Relaxed crystal structures

BaYCuS3 (Cmcm), relaxed in r2SCAN+rVV10:
{"group": "Cmcm", "cell": {"a": 3.994, "b": 13.425, "c": 10.19}, "sites": [["Ba", "4c", 0, 0.2565, 0.25], ["Y", "4a", 0, 0, 0], ["Cu", "4c", 0, 0.533, 0.25], ["S", "4c", 0, 0.935, 0.25], ["S", "8f", 0, 0.3674, 0.5635]]}

TlCuThTe3 (Cmcm), relaxed in r2SCAN+rVV10:
{"group": "Cmcm", "cell": {"a": 4.366, "b": 15.174, "c": 11.509}, "sites": [["Tl", "4c", 0, 0.2483, 0.25], ["Th", "4a", 0, 0, 0], ["Cu", "4c", 0, 0.5316, 0.25], ["Te", "4c", 0, 0.927, 0.25], ["Te", "8f", 0, 0.3623, 0.5686]]}

CsCuUTe3 (Cmcm), relaxed in r2SCAN+rVV10:
{"group": "Cmcm", "cell": {"a": 4.34, "b": 16.754, "c": 11.454}, "sites": [["Cs", "4c", 0, 0.2583, 0.25], ["U", "4a", 0, 0, 0], ["Cu", "4c", 0, 0.5351, 0.25], ["Te", "4c", 0, 0.9429, 0.25], ["Te", "8f", 0, 0.3769, 0.562]]}

TlCuHfTe3 (Cmcm), relaxed in r2SCAN+rVV10:
{"group": "Cmcm", "cell": {"a": 4.075, "b": 15.165, "c": 10.766}, "sites": [["Tl", "4c", 0, 0.2471, 0.25], ["Hf", "4a", 0, 0, 0], ["Cu", "4c", 0, 0.5359, 0.25], ["Te", "4c", 0, 0.9293, 0.25], ["Te", "8f", 0, 0.3686, 0.551]]}

CsCuNpTe3 (Cmcm), relaxed in r2SCAN+rVV10:
{"group": "Cmcm", "cell": {"a": 4.357, "b": 16.632, "c": 11.431}, "sites": [["Cs", "4c", 0, 0.2578, 0.25], ["Np", "4a", 0, 0, 0], ["Cu", "4c", 0, 0.5351, 0.25], ["Te", "4c", 0, 0.9434, 0.25], ["Te", "8f", 0, 0.3776, 0.56]]}

FrCuNpTe3 (Cmcm), relaxed in r2SCAN+rVV10:
{"group": "Cmcm", "cell": {"a": 4.364, "b": 17.065, "c": 11.408}, "sites": [["Fr", "4c", 0, 0.2582, 0.25], ["Np", "4a", 0, 0, 0], ["Cu", "4c", 0, 0.5333, 0.25], ["Te", "4c", 0, 0.9438, 0.25], ["Te", "8f", 0, 0.3811, 0.5606]]}

FrCuNpTe3 (P21/m), relaxed in r2SCAN+rVV10:
{"group": "P2_1/m", "cell": {"a": 10.447, "b": 4.363, "c": 11.536, "beta": 122.19}, "sites": [["Fr", "2e", 0.465, 0.25, 0.746], ["Np", "2e", 0.9713, 0.75, 0.1556], ["Cu", "2e", 0.9847, 0.25, 0.403], ["Te", "2e", 0.1848, 0.25, 0.1593], ["Te", "2e", 0.1529, 0.75, 0.4616], ["Te", "2e", 0.7612, 0.25, 0.1447]]}

FrCuNpTe3 (Cmmm), relaxed in r2SCAN+rVV10:
{"group": "Cmmm", "cell": {"a": 17.262, "b": 11.365, "c": 4.381}, "sites": [["Fr", "2a", 0, 0, 0], ["Fr", "2c", 0.5, 0, 0.5], ["Np", "4e", 0.25, 0.25, 0], ["Cu", "4h", 0.2214, 0, 0.5], ["Te", "4g", 0.3103, 0, 0], ["Te", "8q", 0.1344, 0.1884, 0.5]]}

TlCuHfTe3 (P21/m), relaxed in r2SCAN+rVV10:
{"group": "P2_1/m", "cell": {"a": 9.095, "b": 4.086, "c": 10.893, "beta": 121.04}, "sites": [["Tl", "2e", 0.4711, 0.25, 0.7406], ["Hf", "2e", 0.9723, 0.75, 0.1695], ["Cu", "2e", 0.9839, 0.25, 0.4029], ["Te", "2e", 0.1863, 0.25, 0.1461], ["Te", "2e", 0.1947, 0.75, 0.4656], ["Te", "2e", 0.7321, 0.25, 0.1352]]}

TlCuHfTe3 (Cmmm), relaxed in r2SCAN+rVV10:
{"group": "Cmmm", "cell": {"a": 15.875, "b": 10.71, "c": 4.054}, "sites": [["Tl", "2a", 0, 0, 0], ["Tl", "2c", 0.5, 0, 0.5], ["Hf", "4e", 0.25, 0.25, 0], ["Cu", "4h", 0.2204, 0, 0.5], ["Te", "4g", 0.3227, 0, 0], ["Te", "8q", 0.1257, 0.1952, 0.5]]}
